Relaxed crystal structures

Cr2Ge (I4/mmm), relaxed in r2SCAN:
{"group": "I4/mmm", "cell": {"a": 2.923, "c": 20.237}, "sites": [["Cr", "4e", 0, 0, 0.138], ["Cr", "4e", 0, 0, 0.287], ["Ge", "4e", 0, 0, 0.4383]]}

Cr2Ge (I4/mmm), relaxed in r2SCAN:
{"group": "I4/mmm", "cell": {"a": 3.326, "c": 8.117}, "sites": [["Ge", "2a", 0, 0, 0], ["Cr", "4e", 0, 0, 0.3423]]}

Cr2Ge (I4/mcm), relaxed in r2SCAN:
{"group": "I4/mcm", "cell": {"a": 9.722, "c": 14.775}, "sites": [["Cr", "4a", 0, 0, 0.25], ["Ge", "8f", 0, 0, 0.0844], ["Cr", "4b", 0, 0.5, 0.25], ["Cr", "8g", 0, 0.5, 0.0834], ["Cr", "16k", 0.0772, 0.2344, 0], ["Cr", "32m", 0.0758, 0.2289, 0.3389], ["Ge", "8h", 0.1667, 0.6667, 0], ["Ge", "16l", 0.165, 0.665, 0.3275]]}

Cr2Ge (Pmmn), relaxed in r2SCAN:
{"group": "Pmmn", "origin": 2, "cell": {"a": 3.591, "b": 3.829, "c": 6.557}, "sites": [["Cr", "2a", 0.25, 0.25, 0.1681], ["Cr", "2b", 0.25, 0.75, 0.5051], ["Ge", "2a", 0.25, 0.25, 0.777]]}

Cr2Ge (Pnma), relaxed in r2SCAN:
{"group": "Pnma", "cell": {"a": 5.493, "b": 4.025, "c": 7.936}, "sites": [["Cr", "4c", 0.0734, 0.25, 0.723], ["Cr", "4c", 0.1816, 0.25, 0.0616], ["Ge", "4c", 0.696, 0.25, 0.1147]]}

Cr2Ge (P-62m), relaxed in r2SCAN:
{"group": "P-62m", "cell": {"a": 6.807, "c": 3.421}, "sites": [["Cr", "3f", 0.2593, 0, 0], ["Cr", "3g", 0.5959, 0, 0.5], ["Ge", "2c", "1/3", "2/3", 0], ["Ge", "1b", 0, 0, 0.5]]}

Cr2Ge (I4/mcm), relaxed in r2SCAN:
{"group": "I4/mcm", "cell": {"a": 5.969, "c": 5.143}, "sites": [["Ge", "4a", 0, 0, 0.25], ["Cr", "8h", 0.1526, 0.6526, 0]]}

Cr2Ge (P31m), relaxed in r2SCAN:
{"group": "P31m", "cell": {"a": 7.265, "c": 2.883}, "sites": [["Cr", "3c", 0.3655, 0, 0.5954], ["Cr", "3c", 0.6988, 0, 0], ["Ge", "1a", 0, 0, 0.5167], ["Ge", "2b", "1/3", "2/3", 0.076]]}

Cr2Ge (P-3m1), relaxed in r2SCAN:
{"group": "P-3m1", "cell": {"a": 4.428, "c": 5.189}, "sites": [["Ge", "2d", "1/3", "2/3", 0.1051], ["Cr", "2c", 0, 0, 0.2568], ["Cr", "2d", "1/3", "2/3", 0.5956]]}

Cr2Ge (C2/m), relaxed in r2SCAN:
{"group": "C2/m", "cell": {"a": 8.202, "b": 3.991, "c": 5.467, "beta": 99.06}, "sites": [["Cr", "2a", 0, 0, 0], ["Cr", "2c", 0, 0, 0.5], ["Cr", "4i", 0.3208, 0, 0.2121], ["Ge", "4i", 0.6407, 0, 0.2758]]}

Cr2Ge (Cmcm), relaxed in r2SCAN:
{"group": "Cmcm", "cell": {"a": 3.88, "b": 8.68, "c": 5.444}, "sites": [["Cr", "4a", 0, 0, 0], ["Cr", "4c", 0, 0.3161, 0.25], ["Ge", "4c", 0, 0.6201, 0.25]]}

Cr2Ge (P4/nmm), relaxed in r2SCAN:
{"group": "P4/nmm", "origin": 2, "cell": {"a": 3.713, "c": 6.581}, "sites": [["Cr", "2a", 0.75, 0.25, 0], ["Cr", "2c", 0.25, 0.25, 0.3347], ["Ge", "2c", 0.25, 0.25, 0.7257]]}
